Relaxed structures from a DFT study of these cases:
- a single Cu adatom on bare GaAs(110)
- a 2-atom Cu cluster on bare GaAs(110)
- a 3-atom Cu cluster on bare GaAs(110)
- a 4-atom Cu cluster on bare GaAs(110)
- a 5-atom Cu cluster on bare GaAs(110)
- a 6-atom Cu cluster on bare GaAs(110)

They can include metastable forms and reference structures, such as a clean host or a free molecule. Learned potentials proposed many of the starting structures, and made any amorphous part.

A slab (As30Cu3Ga30, net moment 1 μB), relaxed in r2SCAN+rVV10 with the first 24 atoms held:
63
Lattice="11.9803 0 0 0 11.2952 0 0 0 27" pbc="T T F"
As 1.997 1.584 2
As 5.99 1.584 2
As 9.984 1.584 2
As 1.997 7.231 2
As 5.99 7.231 2
As 9.984 7.231 2
Ga 0 0.396 2.671
Ga 3.993 0.396 2.671
Ga 7.987 0.396 2.671
Ga 0 6.044 2.671
Ga 3.993 6.044 2.671
Ga 7.987 6.044 2.671
Ga 1.997 2.787 4.159
Ga 5.99 2.787 4.159
Ga 9.984 2.787 4.159
As 0 4.21 4.238
As 3.993 4.21 4.238
As 7.987 4.21 4.238
Ga 1.997 8.434 4.159
Ga 5.99 8.434 4.159
Ga 9.984 8.434 4.159
As 0 9.858 4.238
As 3.993 9.858 4.238
As 7.987 9.858 4.238
Ga 3.974 0.007 6.229
Ga 7.989 0.034 6.224
As 1.982 1.438 6.242
As 5.982 1.427 6.223
Ga 3.973 5.639 6.224
Ga 8.025 5.644 6.224
As 6 7.035 6.195
As 1.992 7.083 6.23
As 10.007 7.083 6.232
Ga -0.001 11.285 6.242
As 9.998 1.444 6.252
Ga 0.012 5.622 6.256
As 3.979 4.151 8.177
As 8 4.194 8.197
Ga 5.957 8.465 8.17
As 4.001 9.939 8.236
As 7.996 9.902 8.242
Ga 6.003 2.758 8.287
As 0.021 4.217 8.281
Ga 2.035 8.493 8.259
Ga 9.982 8.464 8.278
As 0.005 9.878 8.258
Ga 1.993 2.706 8.375
Ga 9.998 2.765 8.36
Ga 3.885 5.971 9.714
Ga 8.081 5.986 9.783
Ga 0.015 6.099 9.817
Ga 11.962 0.405 9.87
Ga 7.928 0.305 10.178
Ga 3.952 0.089 10.29
As 5.958 7.068 10.369
As 1.993 1.541 10.536
As 9.961 1.584 10.514
As 5.918 1.867 10.512
As 2.053 7.313 10.462
As 9.971 7.293 10.478
Cu 7.063 9.262 10.453
Cu 4.685 9.124 11.065
Cu 5.955 11.061 11.529

A slab (As30Cu3Ga30, net moment 1 μB), relaxed in r2SCAN+rVV10 with the first 24 atoms held:
63
Lattice="11.9803 0 0 0 11.2952 0 0 0 27" pbc="T T F"
As 1.997 1.584 2
As 5.99 1.584 2
As 9.984 1.584 2
As 1.997 7.231 2
As 5.99 7.231 2
As 9.984 7.231 2
Ga 0 0.396 2.671
Ga 3.993 0.396 2.671
Ga 7.987 0.396 2.671
Ga 0 6.044 2.671
Ga 3.993 6.044 2.671
Ga 7.987 6.044 2.671
Ga 1.997 2.787 4.159
Ga 5.99 2.787 4.159
Ga 9.984 2.787 4.159
As 0 4.21 4.238
As 3.993 4.21 4.238
As 7.987 4.21 4.238
Ga 1.997 8.434 4.159
Ga 5.99 8.434 4.159
Ga 9.984 8.434 4.159
As 0 9.858 4.238
As 3.993 9.858 4.238
As 7.987 9.858 4.238
Ga 4.009 0.04 6.186
Ga 7.993 0 6.24
Ga 11.976 0.025 6.22
As 1.998 1.449 6.249
As 6.007 1.45 6.237
As 9.979 1.453 6.249
Ga 4.002 5.63 6.235
Ga 7.994 5.631 6.238
Ga 11.967 5.617 6.249
As 1.987 7.037 6.198
As 5.999 7.055 6.221
As 9.985 7.07 6.252
As 4.058 9.91 8.138
As 3.994 4.188 8.234
As 7.962 4.216 8.243
Ga 2.051 8.405 8.207
As 11.943 9.88 8.21
Ga 9.979 2.804 8.33
As 0.027 4.205 8.264
Ga 6.009 8.399 8.275
Ga 9.955 8.378 8.341
As 7.99 9.869 8.252
Ga 2.022 2.72 8.382
Ga 5.977 2.726 8.359
Cu 2.066 10.801 9.241
Ga 7.946 0.427 9.813
Ga 11.861 0.473 9.846
Ga 4.009 6.031 9.76
Ga 8.104 6.073 9.757
Ga 11.909 6.089 9.769
As 6.024 7.135 10.449
As 2.009 7.193 10.422
Ga 4.183 11.222 10.444
As 5.97 1.59 10.538
As 9.907 1.641 10.521
As 2.018 1.515 10.555
As 9.996 7.285 10.564
Cu 2.874 9.266 11.107
Cu 5.203 9.171 11.192

A slab (As30Cu3Ga30, net moment 1 μB), relaxed in r2SCAN+rVV10 with the first 24 atoms held:
63
Lattice="11.9803 0 0 0 11.2952 0 0 0 27" pbc="T T F"
As 1.997 1.584 2
As 5.99 1.584 2
As 9.984 1.584 2
As 1.997 7.231 2
As 5.99 7.231 2
As 9.984 7.231 2
Ga 0 0.396 2.671
Ga 3.993 0.396 2.671
Ga 7.987 0.396 2.671
Ga 0 6.044 2.671
Ga 3.993 6.044 2.671
Ga 7.987 6.044 2.671
Ga 1.997 2.787 4.159
Ga 5.99 2.787 4.159
Ga 9.984 2.787 4.159
As 0 4.21 4.238
As 3.993 4.21 4.238
As 7.987 4.21 4.238
Ga 1.997 8.434 4.159
Ga 5.99 8.434 4.159
Ga 9.984 8.434 4.159
As 0 9.858 4.238
As 3.993 9.858 4.238
As 7.987 9.858 4.238
Ga 0.001 0.019 6.242
Ga 3.971 0.058 6.185
Ga 8.011 0.057 6.185
As 5.992 1.444 6.226
As 1.994 7.035 6.22
As 5.993 7.026 6.203
As 9.99 7.035 6.221
As 1.978 1.487 6.262
As 10.003 1.487 6.263
Ga 0.003 5.601 6.268
Ga 3.996 5.597 6.26
Ga 7.99 5.597 6.261
Ga 5.993 8.55 8.111
As 3.989 9.949 8.132
As 7.995 9.952 8.135
Ga 2.033 8.506 8.178
Ga 9.95 8.506 8.181
As 0.002 9.88 8.24
As 0 4.241 8.349
As 4.039 4.153 8.288
As 7.941 4.157 8.292
Ga 5.99 2.59 8.419
Ga 2.011 2.742 8.438
Ga 9.97 2.74 8.44
Ga 4.002 6.057 9.776
Ga 7.976 6.061 9.78
Ga 0.002 0.383 9.89
Ga 11.979 6.145 9.883
Ga 3.973 11.272 10.238
Ga 8.008 11.275 10.241
As 2.076 7.344 10.421
As 9.902 7.344 10.425
As 5.987 7.41 10.372
As 2.04 1.478 10.55
As 5.99 1.383 10.581
As 9.945 1.477 10.553
Cu 5.992 9.883 10.98
Cu 3.704 9.033 11.066
Cu 8.285 9.043 11.069

A slab (As30Cu3Ga30, net moment 1 μB), relaxed in r2SCAN+rVV10 with the first 24 atoms held:
63
Lattice="11.9803 0 0 0 11.2952 0 0 0 27" pbc="T T F"
As 1.997 1.584 2
As 5.99 1.584 2
As 9.984 1.584 2
As 1.997 7.231 2
As 5.99 7.231 2
As 9.984 7.231 2
Ga 0 0.396 2.671
Ga 3.993 0.396 2.671
Ga 7.987 0.396 2.671
Ga 0 6.044 2.671
Ga 3.993 6.044 2.671
Ga 7.987 6.044 2.671
Ga 1.997 2.787 4.159
Ga 5.99 2.787 4.159
Ga 9.984 2.787 4.159
As 0 4.21 4.238
As 3.993 4.21 4.238
As 7.987 4.21 4.238
Ga 1.997 8.434 4.159
Ga 5.99 8.434 4.159
Ga 9.984 8.434 4.159
As 0 9.858 4.238
As 3.993 9.858 4.238
As 7.987 9.858 4.238
Ga 0.005 0.022 6.23
Ga 4.006 0.04 6.196
Ga 8.008 0.007 6.239
As 6.015 1.445 6.23
As 2 1.455 6.249
Ga 3.988 5.617 6.236
Ga 8.002 5.621 6.25
As 1.971 7.018 6.182
As 5.988 7.035 6.205
As 9.984 7.08 6.249
As 9.992 1.458 6.261
Ga 11.944 5.596 6.269
As 4.004 4.18 8.232
Ga 2.072 8.425 8.155
Ga 6.008 8.447 8.203
As 4.042 9.941 8.159
As 7.97 9.903 8.231
As 11.978 9.888 8.234
As 0 4.189 8.311
As 7.975 4.202 8.267
Ga 9.95 8.461 8.306
Ga 2.009 2.733 8.383
Ga 5.985 2.715 8.354
Ga 9.942 2.721 8.416
Cu 2.066 10.669 9.473
Ga 4.061 6.019 9.774
Ga 8.095 6.06 9.803
Ga 11.956 6.077 9.83
Ga 11.816 0.44 9.947
Ga 7.75 0.008 10.261
As 6.046 7.249 10.425
As 2.085 7.255 10.387
Ga 4.18 0.027 10.512
As 1.964 1.535 10.547
As 5.951 1.675 10.539
As 10.02 7.323 10.518
As 9.771 1.472 10.557
Cu 5.806 9.565 11.013
Cu 3.405 9.13 11.091

A slab (As30Cu3Ga30, net moment 1 μB), relaxed in r2SCAN+rVV10 with the first 24 atoms held:
63
Lattice="11.9803 0 0 0 11.2952 0 0 0 27" pbc="T T F"
As 1.997 1.584 2
As 5.99 1.584 2
As 9.984 1.584 2
As 1.997 7.231 2
As 5.99 7.231 2
As 9.984 7.231 2
Ga 0 0.396 2.671
Ga 3.993 0.396 2.671
Ga 7.987 0.396 2.671
Ga 0 6.044 2.671
Ga 3.993 6.044 2.671
Ga 7.987 6.044 2.671
Ga 1.997 2.787 4.159
Ga 5.99 2.787 4.159
Ga 9.984 2.787 4.159
As 0 4.21 4.238
As 3.993 4.21 4.238
As 7.987 4.21 4.238
Ga 1.997 8.434 4.159
Ga 5.99 8.434 4.159
Ga 9.984 8.434 4.159
As 0 9.858 4.238
As 3.993 9.858 4.238
As 7.987 9.858 4.238
Ga 4.019 0.033 6.191
Ga 7.981 0.013 6.242
Ga 11.937 0.018 6.223
Ga 4.007 5.622 6.241
As 1.993 7.018 6.186
As 6.004 7.058 6.224
As 9.982 7.076 6.241
As 1.976 1.445 6.263
As 5.996 1.471 6.253
As 9.965 1.47 6.263
Ga 8.001 5.611 6.266
Ga 11.961 5.615 6.252
Ga 2.018 8.467 8.143
Ga 5.999 8.476 8.236
As 0.028 9.91 8.212
As 4.011 9.923 8.158
As 3.988 4.201 8.257
As 7.982 4.194 8.302
As 11.959 4.231 8.301
Ga 9.99 8.483 8.275
As 7.992 9.905 8.258
Ga 5.975 2.732 8.406
Ga 10.006 2.715 8.433
Ga 1.979 2.809 8.423
Cu 2.196 0.248 8.61
Ga 3.937 6.07 9.78
Ga 8.03 6.074 9.827
Ga 11.899 6.13 9.814
Ga 8.037 0.411 9.913
Ga 0.105 11.259 10.339
As 5.934 7.249 10.418
As 1.968 7.353 10.404
Ga 4.1 0.009 10.451
As 6.013 1.556 10.545
As 9.949 7.359 10.502
As 10.102 1.464 10.557
As 2.063 1.553 10.598
Cu 2.249 9.742 10.93
Cu 4.578 9.081 11.105

A slab (As30Cu3Ga30, net moment 1 μB), relaxed in r2SCAN+rVV10 with the first 24 atoms held:
63
Lattice="11.9803 0 0 0 11.2952 0 0 0 27" pbc="T T F"
As 1.997 1.584 2
As 5.99 1.584 2
As 9.984 1.584 2
As 1.997 7.231 2
As 5.99 7.231 2
As 9.984 7.231 2
Ga 0 0.396 2.671
Ga 3.993 0.396 2.671
Ga 7.987 0.396 2.671
Ga 0 6.044 2.671
Ga 3.993 6.044 2.671
Ga 7.987 6.044 2.671
Ga 1.997 2.787 4.159
Ga 5.99 2.787 4.159
Ga 9.984 2.787 4.159
As 0 4.21 4.238
As 3.993 4.21 4.238
As 7.987 4.21 4.238
Ga 1.997 8.434 4.159
Ga 5.99 8.434 4.159
Ga 9.984 8.434 4.159
As 0 9.858 4.238
As 3.993 9.858 4.238
As 7.987 9.858 4.238
Ga 4.005 0.028 6.203
Ga 7.991 0.004 6.238
Ga 11.969 0.03 6.213
As 1.993 1.444 6.244
As 6.003 1.447 6.238
As 9.976 1.465 6.25
Ga 7.984 5.626 6.248
As 1.991 7.022 6.182
As 5.985 7.041 6.209
As 9.98 7.071 6.247
Ga 3.997 5.594 6.269
Ga 11.966 5.614 6.259
Ga 2.08 8.365 8.2
As 4.058 9.896 8.154
As 7.958 9.86 8.235
As 11.962 9.878 8.193
Ga 9.978 2.842 8.322
As 0.042 4.226 8.301
As 3.989 4.218 8.29
As 7.944 4.215 8.272
Ga 5.978 8.366 8.269
Ga 9.958 8.439 8.309
Ga 2.049 2.731 8.368
Ga 5.928 2.731 8.358
Cu 2.058 10.714 9.31
Ga 7.926 0.39 9.827
Ga 8.078 6.051 9.845
Ga 11.936 6.099 9.848
Ga 11.851 0.44 9.865
Ga 3.994 5.625 10.318
As 5.989 7.121 10.4
As 2.052 7.196 10.378
As 2.002 1.49 10.534
As 5.961 1.571 10.536
As 9.895 1.631 10.491
As 9.993 7.323 10.524
Ga 4.182 11.184 10.471
Cu 5.236 9.143 11.222
Cu 2.904 9.215 11.181

A slab (As30Cu3Ga30, net moment 1 μB), relaxed in PBEsol with the first 24 atoms held:
63
Lattice="11.9803 0 0 0 11.2952 0 0 0 27" pbc="T T F"
As 1.997 1.584 2
As 5.99 1.584 2
As 9.984 1.584 2
As 1.997 7.231 2
As 5.99 7.231 2
As 9.984 7.231 2
Ga 0 0.396 2.671
Ga 3.993 0.396 2.671
Ga 7.987 0.396 2.671
Ga 0 6.044 2.671
Ga 3.993 6.044 2.671
Ga 7.987 6.044 2.671
Ga 1.997 2.787 4.159
Ga 5.99 2.787 4.159
Ga 9.984 2.787 4.159
As 0 4.21 4.238
As 3.993 4.21 4.238
As 7.987 4.21 4.238
Ga 1.997 8.434 4.159
Ga 5.99 8.434 4.159
Ga 9.984 8.434 4.159
As 0 9.858 4.238
As 3.993 9.858 4.238
As 7.987 9.858 4.238
Ga 0 0.02 6.248
Ga 3.965 0.067 6.179
Ga 8.016 0.067 6.179
As 5.99 1.448 6.231
As 1.992 7.04 6.225
As 5.99 7.037 6.214
As 9.988 7.04 6.225
As 1.974 1.497 6.271
As 10.007 1.497 6.271
Ga 0 5.604 6.266
Ga 3.995 5.601 6.265
Ga 7.986 5.601 6.265
Ga 5.99 8.563 8.133
As 3.978 9.96 8.136
As 8.002 9.96 8.136
Ga 2.032 8.495 8.2
Ga 9.948 8.495 8.2
As 0 4.243 8.348
As 4.05 4.159 8.298
As 7.93 4.159 8.297
As 0 9.878 8.25
Ga 5.99 2.576 8.436
Ga 2.015 2.749 8.453
Ga 9.966 2.75 8.453
Ga 4.01 6.087 9.781
Ga 7.971 6.087 9.781
Ga 0 0.392 9.887
Ga 0 6.17 9.861
Ga 3.95 -0.001 10.228
Ga 8.031 0 10.228
As 5.99 7.483 10.424
As 2.076 7.356 10.455
As 9.904 7.356 10.455
As 5.99 1.375 10.609
As 2.032 1.498 10.58
As 9.949 1.498 10.58
Cu 5.992 9.963 10.909
Cu 3.761 9.003 10.959
Cu 8.222 9.004 10.962

A slab (As30Cu3Ga30, net moment 1 μB), relaxed in rev-vdW-DF2 with the first 24 atoms held:
63
Lattice="11.9803 0 0 0 11.2952 0 0 0 27" pbc="T T F"
As 1.997 1.584 2
As 5.99 1.584 2
As 9.984 1.584 2
As 1.997 7.231 2
As 5.99 7.231 2
As 9.984 7.231 2
Ga 0 0.396 2.671
Ga 3.993 0.396 2.671
Ga 7.987 0.396 2.671
Ga 0 6.044 2.671
Ga 3.993 6.044 2.671
Ga 7.987 6.044 2.671
Ga 1.997 2.787 4.159
Ga 5.99 2.787 4.159
Ga 9.984 2.787 4.159
As 0 4.21 4.238
As 3.993 4.21 4.238
As 7.987 4.21 4.238
Ga 1.997 8.434 4.159
Ga 5.99 8.434 4.159
Ga 9.984 8.434 4.159
As 0 9.858 4.238
As 3.993 9.858 4.238
As 7.987 9.858 4.238
Ga 3.968 0.038 6.234
Ga 8.012 0.038 6.234
Ga 0 0.006 6.286
As 5.99 1.448 6.268
As 1.977 1.494 6.305
As 10.002 1.494 6.305
Ga 0 5.599 6.304
Ga 3.993 5.596 6.298
Ga 7.987 5.596 6.299
As 5.99 7.048 6.252
As 1.992 7.053 6.268
As 9.988 7.053 6.268
Ga 5.99 8.537 8.226
As 3.989 9.968 8.242
As 7.991 9.969 8.243
Ga 2.036 8.489 8.287
Ga 9.944 8.49 8.287
As 0 9.889 8.327
As 0 4.24 8.409
As 4.044 4.155 8.353
As 7.936 4.156 8.354
Ga 5.99 2.568 8.508
Ga 2.012 2.728 8.525
Ga 9.969 2.729 8.525
Ga 3.994 6.043 9.916
Ga 7.985 6.044 9.918
Ga 0.001 0.383 10.031
Ga 0 6.116 10.024
Ga 8.02 0 10.373
Ga 3.962 11.294 10.373
As 5.989 7.418 10.532
As 2.072 7.361 10.581
As 9.909 7.361 10.581
As 5.991 1.426 10.735
As 2.038 1.527 10.708
As 9.944 1.528 10.708
Cu 5.993 9.904 11.126
Cu 3.694 9.054 11.267
Cu 8.295 9.06 11.27

A slab (As30Cu3Ga30, net moment 1 μB), relaxed in PBEsol with the first 24 atoms held:
63
Lattice="11.9803 0 0 0 11.2952 0 0 0 27" pbc="T T F"
As 1.997 1.584 2
As 5.99 1.584 2
As 9.984 1.584 2
As 1.997 7.231 2
As 5.99 7.231 2
As 9.984 7.231 2
Ga 0 0.396 2.671
Ga 3.993 0.396 2.671
Ga 7.987 0.396 2.671
Ga 0 6.044 2.671
Ga 3.993 6.044 2.671
Ga 7.987 6.044 2.671
Ga 1.997 2.787 4.159
Ga 5.99 2.787 4.159
Ga 9.984 2.787 4.159
As 0 4.21 4.238
As 3.993 4.21 4.238
As 7.987 4.21 4.238
Ga 1.997 8.434 4.159
Ga 5.99 8.434 4.159
Ga 9.984 8.434 4.159
As 0 9.858 4.238
As 3.993 9.858 4.238
As 7.987 9.858 4.238
Ga 4.023 0.047 6.183
Ga 7.978 0.018 6.244
Ga 11.928 0.031 6.212
As 1.997 7.027 6.196
As 6.006 7.058 6.231
As 9.984 7.072 6.24
As 1.973 1.448 6.275
As 6 1.487 6.261
As 9.96 1.487 6.273
Ga 4.006 5.619 6.25
Ga 8.001 5.612 6.267
Ga 11.969 5.613 6.264
Ga 2.027 8.49 8.155
As 0.017 9.913 8.192
As 4.035 9.933 8.151
As 3.972 4.197 8.276
As 7.981 4.202 8.311
As 11.967 4.246 8.334
Ga 6.007 8.456 8.263
Ga 9.986 8.476 8.271
As 7.992 9.908 8.263
Ga 5.97 2.74 8.422
Ga 10.009 2.728 8.451
Ga 1.968 2.783 8.454
Cu 2.192 0.236 8.589
Ga 3.941 6.1 9.782
Ga 8.044 6.103 9.817
Ga 11.923 6.189 9.829
Ga 8.043 0.423 9.908
Ga 0.045 11.225 10.322
As 1.999 7.447 10.446
Ga 4.155 11.288 10.422
As 5.94 7.26 10.466
As 9.95 7.402 10.52
As 2.065 1.469 10.629
As 10.105 1.477 10.583
As 6.024 1.573 10.572
Cu 2.144 9.91 10.836
Cu 4.416 9.014 11.001

A slab (As30Cu3Ga30, net moment 1 μB), relaxed in rev-vdW-DF2 with the first 24 atoms held:
63
Lattice="11.9803 0 0 0 11.2952 0 0 0 27" pbc="T T F"
As 1.997 1.584 2
As 5.99 1.584 2
As 9.984 1.584 2
As 1.997 7.231 2
As 5.99 7.231 2
As 9.984 7.231 2
Ga 0 0.396 2.671
Ga 3.993 0.396 2.671
Ga 7.987 0.396 2.671
Ga 0 6.044 2.671
Ga 3.993 6.044 2.671
Ga 7.987 6.044 2.671
Ga 1.997 2.787 4.159
Ga 5.99 2.787 4.159
Ga 9.984 2.787 4.159
As 0 4.21 4.238
As 3.993 4.21 4.238
As 7.987 4.21 4.238
Ga 1.997 8.434 4.159
Ga 5.99 8.434 4.159
Ga 9.984 8.434 4.159
As 0 9.858 4.238
As 3.993 9.858 4.238
As 7.987 9.858 4.238
Ga 4.017 0.013 6.243
As 1.996 7.031 6.23
Ga 7.982 0.004 6.283
Ga 11.941 0.004 6.265
As 1.981 1.45 6.313
As 5.996 1.479 6.295
As 9.968 1.479 6.306
Ga 4.011 5.619 6.278
Ga 8.004 5.61 6.307
Ga 11.96 5.611 6.291
As 6.007 7.078 6.276
As 9.985 7.096 6.289
Ga 2.021 8.45 8.245
As 3.991 4.207 8.327
As 0.04 9.934 8.311
As 4.007 9.943 8.27
As 7.992 9.924 8.348
As 7.986 4.195 8.372
As 11.947 4.24 8.377
Ga 6.001 8.459 8.353
Ga 9.996 8.48 8.373
Ga 5.975 2.715 8.491
Ga 10.008 2.688 8.526
Ga 1.972 2.808 8.509
Cu 2.192 0.267 8.765
Ga 3.944 6.053 9.925
Ga 8.048 6.058 9.964
Ga 11.89 6.129 9.958
Ga 8.039 0.416 10.062
Ga 0.097 11.226 10.521
Ga 4.113 0.039 10.606
As 5.942 7.259 10.585
As 1.969 7.37 10.559
As 10.116 1.496 10.722
As 6.019 1.617 10.703
As 9.945 7.4 10.662
As 2.056 1.597 10.765
Cu 2.214 9.782 11.098
Cu 4.565 9.09 11.295

A slab (As30Cu4Ga30), relaxed in r2SCAN+rVV10 with the first 24 atoms held:
64
Lattice="11.9803 0 0 0 11.2952 0 0 0 27" pbc="T T F"
As 1.997 1.584 2
As 5.99 1.584 2
As 9.984 1.584 2
As 1.997 7.231 2
As 5.99 7.231 2
As 9.984 7.231 2
Ga 0 0.396 2.671
Ga 3.993 0.396 2.671
Ga 7.987 0.396 2.671
Ga 0 6.044 2.671
Ga 3.993 6.044 2.671
Ga 7.987 6.044 2.671
Ga 1.997 2.787 4.159
Ga 5.99 2.787 4.159
Ga 9.984 2.787 4.159
As 0 4.21 4.238
As 3.993 4.21 4.238
As 7.987 4.21 4.238
Ga 1.997 8.434 4.159
Ga 5.99 8.434 4.159
Ga 9.984 8.434 4.159
As 0 9.858 4.238
As 3.993 9.858 4.238
As 7.987 9.858 4.238
Ga 0.035 0.004 6.228
Ga 7.963 0.002 6.229
As 2.018 1.446 6.249
As 5.98 1.445 6.25
As 9.991 1.42 6.239
Ga 0.038 5.644 6.224
Ga 7.965 5.644 6.223
As 9.992 7.028 6.186
As 2.016 7.094 6.244
As 5.985 7.091 6.24
Ga 3.998 11.287 6.247
Ga 4.001 5.621 6.271
As 0.031 4.188 8.203
As 7.957 4.172 8.191
Ga 9.985 8.442 8.174
Ga 9.989 2.82 8.328
As 3.991 4.215 8.306
Ga 1.972 8.495 8.286
Ga 6.014 8.493 8.281
As 3.995 9.899 8.28
As 8.026 9.937 8.256
As 11.942 9.947 8.261
Ga 2.005 2.713 8.388
Ga 5.982 2.715 8.387
Cu 9.974 0.273 8.732
Ga 0.103 5.985 9.781
Ga 7.876 5.975 9.763
Ga 3.994 6.123 9.83
Ga 3.993 0.42 9.917
As 9.976 7.099 10.341
Ga 0.082 0.026 10.468
Ga 7.899 0.003 10.476
As 1.948 7.329 10.496
As 6.041 7.329 10.488
As 1.978 1.558 10.552
As 6.011 1.558 10.55
As 9.97 1.809 10.563
Cu 11.282 9.077 11.045
Cu 8.705 9.069 11.066
Cu 9.991 10.969 11.579

A slab (As30Cu4Ga30), relaxed in r2SCAN+rVV10 with the first 24 atoms held:
64
Lattice="11.9803 0 0 0 11.2952 0 0 0 27" pbc="T T F"
As 1.997 1.584 2
As 5.99 1.584 2
As 9.984 1.584 2
As 1.997 7.231 2
As 5.99 7.231 2
As 9.984 7.231 2
Ga 0 0.396 2.671
Ga 3.993 0.396 2.671
Ga 7.987 0.396 2.671
Ga 0 6.044 2.671
Ga 3.993 6.044 2.671
Ga 7.987 6.044 2.671
Ga 1.997 2.787 4.159
Ga 5.99 2.787 4.159
Ga 9.984 2.787 4.159
As 0 4.21 4.238
As 3.993 4.21 4.238
As 7.987 4.21 4.238
Ga 1.997 8.434 4.159
Ga 5.99 8.434 4.159
Ga 9.984 8.434 4.159
As 0 9.858 4.238
As 3.993 9.858 4.238
As 7.987 9.858 4.238
As 1.997 1.387 6.211
As 5.998 1.425 6.239
As 9.965 1.371 6.187
Ga -0.001 5.693 6.198
Ga 4.005 5.668 6.219
Ga 7.988 5.661 6.24
As 2.007 7.092 6.219
Ga 0 11.257 6.242
Ga 4.008 11.272 6.241
As 6.003 7.109 6.261
As 9.969 7.106 6.255
Ga 7.96 11.243 6.276
Ga 10.052 2.796 8.145
Ga 2.038 2.812 8.203
Ga 5.929 2.862 8.245
As 0.062 4.285 8.154
As 3.97 4.316 8.217
As 0.002 9.793 8.223
As 3.979 9.813 8.228
As 7.993 4.251 8.268
Ga 1.994 8.331 8.359
Ga 5.96 8.361 8.43
Ga 9.982 8.365 8.408
As 7.975 9.876 8.353
Cu 10.138 4.953 9.595
Ga 0.021 0.333 9.757
Ga 3.994 0.345 9.781
Ga 7.98 0.486 9.891
Ga 7.888 6.106 9.976
As 1.994 1.582 10.43
As 10.088 1.658 10.405
Ga 3.844 5.598 10.39
As 5.904 1.658 10.458
Ga 0.343 5.587 10.493
As 2.042 7.282 10.529
As 5.837 7.136 10.571
As 10.023 7.147 10.567
Cu 11.626 3.4 11.111
Cu 4.441 3.433 11.187
Cu 2.07 3.886 11.206

A slab (As30Cu4Ga30), relaxed in r2SCAN+rVV10 with the first 24 atoms held:
64
Lattice="11.9803 0 0 0 11.2952 0 0 0 27" pbc="T T F"
As 1.997 1.584 2
As 5.99 1.584 2
As 9.984 1.584 2
As 1.997 7.231 2
As 5.99 7.231 2
As 9.984 7.231 2
Ga 0 0.396 2.671
Ga 3.993 0.396 2.671
Ga 7.987 0.396 2.671
Ga 0 6.044 2.671
Ga 3.993 6.044 2.671
Ga 7.987 6.044 2.671
Ga 1.997 2.787 4.159
Ga 5.99 2.787 4.159
Ga 9.984 2.787 4.159
As 0 4.21 4.238
As 3.993 4.21 4.238
As 7.987 4.21 4.238
Ga 1.997 8.434 4.159
Ga 5.99 8.434 4.159
Ga 9.984 8.434 4.159
As 0 9.858 4.238
As 3.993 9.858 4.238
As 7.987 9.858 4.238
As 2.005 1.421 6.232
As 5.982 1.42 6.232
As 9.983 1.369 6.188
Ga 0.032 5.675 6.205
Ga 3.993 5.654 6.245
Ga 7.955 5.675 6.205
Ga 0.018 11.269 6.238
Ga 7.969 11.269 6.238
As 2.017 7.119 6.261
As 5.969 7.118 6.261
As 9.983 7.087 6.253
Ga 3.993 11.26 6.276
Ga 9.983 2.819 8.145
Ga 1.981 2.858 8.234
Ga 6.009 2.858 8.233
As 8.008 4.297 8.194
As 11.96 4.294 8.192
As 0.012 9.825 8.236
As 7.977 9.823 8.235
As 3.995 4.26 8.275
As 3.994 9.882 8.348
Ga 1.99 8.363 8.434
Ga 5.998 8.361 8.433
Ga 9.985 8.426 8.407
Cu 9.992 5.807 8.689
Ga 8.002 0.376 9.766
Ga 11.965 0.38 9.769
Ga 3.994 0.482 9.899
Ga 3.995 6.063 9.937
As 1.906 1.669 10.446
As 6.084 1.667 10.445
As 9.982 1.661 10.407
Ga 8.03 5.625 10.477
Ga 11.94 5.626 10.477
As 1.938 7.148 10.563
As 6.052 7.149 10.563
As 9.985 7.247 10.584
Cu 0.334 3.386 11.138
Cu 7.652 3.385 11.138
Cu 9.982 4.056 11.133

A slab (As30Cu4Ga30), relaxed in r2SCAN+rVV10 with the first 24 atoms held:
64
Lattice="11.9803 0 0 0 11.2952 0 0 0 27" pbc="T T F"
As 1.997 1.584 2
As 5.99 1.584 2
As 9.984 1.584 2
As 1.997 7.231 2
As 5.99 7.231 2
As 9.984 7.231 2
Ga 0 0.396 2.671
Ga 3.993 0.396 2.671
Ga 7.987 0.396 2.671
Ga 0 6.044 2.671
Ga 3.993 6.044 2.671
Ga 7.987 6.044 2.671
Ga 1.997 2.787 4.159
Ga 5.99 2.787 4.159
Ga 9.984 2.787 4.159
As 0 4.21 4.238
As 3.993 4.21 4.238
As 7.987 4.21 4.238
Ga 1.997 8.434 4.159
Ga 5.99 8.434 4.159
Ga 9.984 8.434 4.159
As 0 9.858 4.238
As 3.993 9.858 4.238
As 7.987 9.858 4.238
As 1.953 1.367 6.176
As 5.992 1.388 6.196
As 9.981 1.456 6.237
Ga 3.997 5.666 6.247
Ga 8.015 5.654 6.235
Ga 11.979 5.652 6.234
As 6.008 7.078 6.245
Ga 3.976 11.289 6.213
Ga 8.017 11.291 6.223
Ga 11.925 11.26 6.247
As 1.993 7.089 6.25
As 10.001 7.105 6.262
Ga 2.026 2.768 8.155
Ga 6.03 2.813 8.178
As 0.027 4.208 8.222
As 3.985 4.187 8.194
As 7.966 4.304 8.241
As 4.003 9.819 8.202
As 8.028 9.855 8.217
Ga 9.941 2.864 8.276
Ga 1.951 8.419 8.342
Ga 6.033 8.402 8.332
As 11.963 9.9 8.296
Ga 9.982 8.345 8.437
Ga 3.999 0.334 9.767
Ga 8.167 0.377 9.784
Ga 0.042 0.489 9.841
Cu 3.083 5.462 9.945
Ga 11.97 6.005 9.853
Cu 4.179 7.596 10.194
As 6.056 1.497 10.361
As 2.146 1.698 10.425
Ga 7.996 5.534 10.446
As 10.031 1.709 10.502
As 9.955 7.086 10.578
As 1.845 7.38 10.589
As 6.455 7.651 10.635
Cu 4.203 3.394 10.708
Cu 6.672 3.659 11.196
Ga 5.222 5.534 11.21
